Relaxed structures: Fm-3m LiF(100) on R-3m CuAlO2(11-20)

7 cells of LiF(100) on 2 of CuAlO2(11-20), with [013] along [2-201]; the film is strained by +4.5% and −3.6% in the plane and +0.1% along its normal. The learned potential PET-MAD placed the film on the substrate, for up to three pairs of terminations. DFT then relaxed up to 6 Å on each side of the interface, with the rest of the substrate held and the rest of the film rigid, and the same atoms of each slab alone.

The interface (26 Al, 26 Cu, 63 F, 63 Li and 52 O atoms), relaxed in r2SCAN+rVV10:
230
Lattice="-3.2728 5.6484 0 -6.5456 -5.6484 0 0 0 50.4" pbc="T T F"
O -6.728 -3.794 7.604
O -4.725 -1.868 7.599
O -5.091 1.855 7.604
O -3.089 3.781 7.599
Cu -4.908 -0.007 7.662
Cu -3.272 5.642 7.662
Al -6.545 2.819 7.851
Al -1.636 2.819 7.851
Al -5.729 -2.827 8.933
Al -4.092 2.822 8.933
O -7.311 -1.838 9.085
O -2.402 -1.838 9.085
Cu -7.366 -0.002 9.129
Cu -2.457 -0.002 9.129
O -7.417 1.834 9.087
O -2.507 1.834 9.087
O -6.56 -3.784 10.464
Al -3.274 -2.825 10.531
O -4.896 -1.866 10.463
Cu -9.817 -0.001 10.474
Cu -4.908 -0.001 10.474
O -4.924 1.864 10.464
Al -1.637 2.824 10.531
O -3.26 3.783 10.463
Al -5.729 -2.823 11.879
O -7.361 -1.857 11.912
O -2.452 -1.857 11.912
Cu -7.363 -0.001 11.911
Cu -2.454 0 11.911
O -7.367 1.856 11.913
O -2.458 1.856 11.913
Al -4.092 2.825 11.879
O -6.546 -3.786 13.321
Al -3.273 -2.824 13.321
O -4.909 -1.862 13.321
Cu -4.909 0 13.321
Cu 0 0 13.321
O -4.909 1.862 13.321
Al -1.636 2.824 13.321
O -3.273 3.786 13.321
Al -5.727 -2.824 14.738
O -7.364 -1.862 14.738
O -2.455 -1.862 14.738
Cu -7.364 0 14.738
Cu -2.455 0 14.738
O -7.364 1.862 14.738
O -2.455 1.862 14.738
Al -4.091 2.824 14.738
O -6.546 -3.786 16.156
Al -3.273 -2.824 16.156
O -4.909 -1.862 16.156
Cu -4.909 0 16.156
Cu 0 0 16.156
O -4.909 1.862 16.156
Al -1.636 2.824 16.156
O -3.273 3.786 16.156
Al -5.727 -2.824 17.573
O -7.364 -1.862 17.573
O -2.455 -1.862 17.573
Cu -7.364 0 17.573
Cu -2.455 0 17.573
O -7.364 1.862 17.573
O -2.455 1.862 17.573
Al -4.091 2.824 17.573
O -6.546 -3.786 18.99
Al -3.273 -2.824 18.99
O -4.909 -1.862 18.99
Cu -4.909 0 18.99
Cu 0 0 18.99
O -4.909 1.862 18.99
Al -1.636 2.824 18.99
O -3.273 3.786 18.99
Al -5.728 -2.824 20.422
O -7.364 -1.858 20.4
O -2.454 -1.854 20.406
Cu -7.363 0.001 20.384
Cu -2.454 0 20.397
O -7.364 1.86 20.4
O -2.454 1.854 20.404
Al -4.09 2.825 20.418
O -6.551 -3.786 21.832
Al -3.273 -2.814 21.812
O -4.902 -1.86 21.831
Cu -4.904 0.004 21.783
Cu -0.003 -0.001 21.782
O -4.916 1.869 21.818
Al -1.636 2.815 21.81
O -3.265 3.783 21.817
Cu -7.362 0.003 23.113
O -7.323 -1.822 23.208
Cu -2.454 0.001 23.195
O -7.404 1.829 23.212
Al -5.726 -2.821 23.328
O -2.45 -1.869 23.271
O -2.457 1.871 23.269
Al -4.091 2.824 23.318
Cu -4.79 -0.033 24.357
Cu -0.12 0.036 24.354
Al -8.186 -2.672 24.569
O -4.95 1.798 24.612
Al -6.539 2.678 24.577
O -3.231 3.852 24.606
O -6.696 -3.768 24.677
O -4.758 -1.875 24.68
F -7.722 -1.748 26.072
F -7.022 1.743 26.069
Li -5.575 -4.313 26.226
Li -5.892 -1.328 26.228
Li -3.53 4.049 26.546
Li -4.645 1.595 26.55
F -2.805 1.956 26.838
F -5.394 3.69 26.798
F -4.403 -0.343 27.021
Li -2.458 -0.005 26.996
F -0.515 0.346 27.019
Li -7.516 -3.38 27.183
Li -3.953 -2.266 27.176
F -5.735 -2.821 27.259
F -4.837 1.645 28.915
Li -2.952 2.034 28.949
F -3.357 4.005 28.916
F -7.636 -3.206 29.034
F -3.825 -2.442 29.028
Li -4.409 -0.313 28.955
F -2.459 -0.007 28.956
Li -0.508 0.313 28.955
Li -5.239 3.615 28.96
Li -5.732 -2.821 29.093
Li -8.06 -1.167 29.123
F -6.241 -0.77 29.081
F -8.495 0.77 29.081
Li -6.677 1.169 29.118
Li -7.614 -3.25 30.999
F -5.73 -2.824 31.017
Li -3.848 -2.397 30.998
F -8.082 -1.222 31.032
Li -6.194 -0.807 31.018
F -4.324 -0.39 30.984
Li -2.458 0.002 30.952
F -0.593 0.39 30.984
Li -8.541 0.809 31.018
F -6.654 1.223 31.032
Li -4.793 1.626 30.993
F -2.942 2.015 30.977
F -5.248 3.633 30.977
Li -3.396 4.024 30.992
F -7.601 -3.227 32.987
Li -5.73 -2.824 32.987
F -3.86 -2.42 32.987
Li -8.068 -1.21 32.987
F -6.198 -0.806 32.987
Li -4.328 -0.403 32.987
F -2.458 0.001 32.987
Li -0.588 0.404 32.987
F -8.536 0.808 32.987
Li -6.665 1.211 32.987
F -4.795 1.614 32.987
Li -2.925 2.018 32.987
Li -5.263 3.632 32.987
F -3.393 4.035 32.987
Li -7.601 -3.227 34.973
F -5.73 -2.824 34.973
Li -3.86 -2.42 34.973
F -8.068 -1.21 34.973
Li -6.198 -0.806 34.973
F -4.328 -0.403 34.973
Li -2.458 0.001 34.973
F -0.588 0.404 34.973
Li -8.536 0.808 34.973
F -6.665 1.211 34.973
Li -4.795 1.614 34.973
F -2.925 2.018 34.973
F -5.263 3.632 34.973
Li -3.393 4.035 34.973
F -7.601 -3.227 36.959
Li -5.73 -2.824 36.959
F -3.86 -2.42 36.959
Li -8.068 -1.21 36.959
F -6.198 -0.806 36.959
Li -4.328 -0.403 36.959
F -2.458 0.001 36.959
Li -0.588 0.404 36.959
F -8.536 0.808 36.959
Li -6.665 1.211 36.959
F -4.795 1.614 36.959
Li -2.925 2.018 36.959
Li -5.263 3.632 36.959
F -3.393 4.035 36.959
Li -7.601 -3.227 38.946
F -5.73 -2.824 38.946
Li -3.86 -2.42 38.946
F -8.068 -1.21 38.946
Li -6.198 -0.806 38.946
F -4.328 -0.403 38.946
Li -2.458 0.001 38.946
F -0.588 0.404 38.946
Li -8.536 0.808 38.946
F -6.665 1.211 38.946
Li -4.795 1.614 38.946
F -2.925 2.018 38.946
F -5.263 3.632 38.946
Li -3.393 4.035 38.946
F -7.598 -3.228 40.935
Li -5.729 -2.821 40.944
F -3.858 -2.421 40.935
Li -8.066 -1.207 40.944
F -6.196 -0.807 40.935
Li -4.326 -0.4 40.944
F -2.455 0 40.935
Li -0.586 0.407 40.944
F -8.533 0.807 40.935
Li -6.664 1.214 40.944
F -4.793 1.613 40.935
Li -2.923 2.021 40.944
Li -5.261 3.635 40.944
F -3.39 4.034 40.935
Li -7.599 -3.226 42.879
Li -3.859 -2.42 42.879
Li -6.196 -0.806 42.879
Li -2.456 0.001 42.879
Li -8.534 0.808 42.879
Li -4.794 1.615 42.879
Li -3.391 4.036 42.879
F -5.726 -2.824 42.961
F -8.064 -1.21 42.961
F -4.324 -0.403 42.961
F -0.584 0.404 42.961
F -6.662 1.211 42.961
F -2.921 2.018 42.961
F -5.259 3.632 42.961

The strained slab of Fm-3m LiF(100) alone (63 F and 63 Li atoms), relaxed in r2SCAN+rVV10:
126
Lattice="-3.2728 5.6484 0 -6.5456 -5.6484 0 0 0 30.24" pbc="T T F"
F -5.759 -2.814 7.146
F -8.098 -1.199 7.147
F -4.356 -0.394 7.146
F -0.617 0.417 7.146
F -6.693 1.22 7.147
F -2.954 2.029 7.146
F -5.291 3.64 7.147
Li -7.627 -3.223 7.205
Li -3.89 -2.408 7.206
Li -6.227 -0.794 7.207
Li -2.487 0.01 7.209
Li -8.565 0.815 7.207
Li -4.825 1.628 7.207
Li -3.42 4.038 7.207
Li -5.76 -2.815 9.145
Li -8.098 -1.2 9.145
Li -4.357 -0.396 9.146
Li -0.617 0.414 9.147
Li -6.694 1.218 9.145
Li -2.954 2.026 9.148
Li -5.293 3.641 9.147
F -7.63 -3.218 9.159
F -3.89 -2.409 9.158
F -6.227 -0.796 9.158
F -2.487 0.011 9.158
F -8.565 0.818 9.158
F -4.825 1.625 9.159
F -3.422 4.045 9.159
Li -7.631 -3.218 11.146
F -5.761 -2.813 11.146
Li -3.89 -2.412 11.146
F -8.098 -1.199 11.145
Li -6.229 -0.798 11.147
F -4.358 -0.392 11.145
Li -2.488 0.009 11.147
F -0.618 0.415 11.145
Li -8.566 0.817 11.146
F -6.696 1.222 11.146
Li -4.826 1.622 11.145
F -2.955 2.028 11.145
F -5.293 3.643 11.145
Li -3.423 4.044 11.145
F -7.632 -3.216 13.135
Li -5.761 -2.813 13.135
F -3.891 -2.409 13.135
Li -8.099 -1.199 13.135
F -6.229 -0.795 13.135
Li -4.359 -0.392 13.135
F -2.489 0.012 13.135
Li -0.619 0.415 13.135
F -8.567 0.819 13.135
Li -6.697 1.222 13.135
F -4.827 1.625 13.135
Li -2.956 2.029 13.135
Li -5.294 3.643 13.135
F -3.424 4.046 13.135
Li -7.632 -3.216 15.122
F -5.761 -2.813 15.122
Li -3.891 -2.409 15.122
F -8.099 -1.199 15.122
Li -6.229 -0.795 15.122
F -4.359 -0.392 15.122
Li -2.489 0.012 15.122
F -0.619 0.415 15.122
Li -8.567 0.819 15.122
F -6.697 1.222 15.122
Li -4.827 1.625 15.122
F -2.956 2.029 15.122
F -5.294 3.643 15.122
Li -3.424 4.046 15.122
F -7.632 -3.216 17.108
Li -5.761 -2.813 17.108
F -3.891 -2.409 17.108
Li -8.099 -1.199 17.108
F -6.229 -0.795 17.108
Li -4.359 -0.392 17.108
F -2.489 0.012 17.108
Li -0.619 0.415 17.108
F -8.567 0.819 17.108
Li -6.697 1.222 17.108
F -4.827 1.625 17.108
Li -2.956 2.029 17.108
Li -5.294 3.643 17.108
F -3.424 4.046 17.108
Li -7.632 -3.216 19.094
F -5.761 -2.813 19.094
Li -3.891 -2.409 19.094
F -8.099 -1.199 19.094
Li -6.229 -0.795 19.094
F -4.359 -0.392 19.094
Li -2.489 0.012 19.094
F -0.619 0.415 19.094
Li -8.567 0.819 19.094
F -6.697 1.222 19.094
Li -4.827 1.625 19.094
F -2.956 2.029 19.094
F -5.294 3.643 19.094
Li -3.424 4.046 19.094
F -7.629 -3.217 21.083
Li -5.76 -2.81 21.093
F -3.889 -2.41 21.083
Li -8.097 -1.196 21.093
F -6.227 -0.796 21.083
Li -4.357 -0.389 21.093
F -2.486 0.011 21.083
Li -0.617 0.418 21.093
F -8.564 0.818 21.083
Li -6.695 1.225 21.093
F -4.824 1.624 21.083
Li -2.955 2.032 21.093
Li -5.292 3.646 21.093
F -3.421 4.045 21.083
Li -7.63 -3.215 23.027
Li -3.89 -2.408 23.027
Li -6.227 -0.795 23.027
Li -2.487 0.012 23.027
Li -8.565 0.819 23.027
Li -4.825 1.626 23.027
Li -3.422 4.047 23.027
F -5.758 -2.812 23.109
F -8.095 -1.199 23.109
F -4.355 -0.392 23.109
F -0.615 0.415 23.109
F -6.693 1.222 23.109
F -2.952 2.029 23.109
F -5.29 3.643 23.109
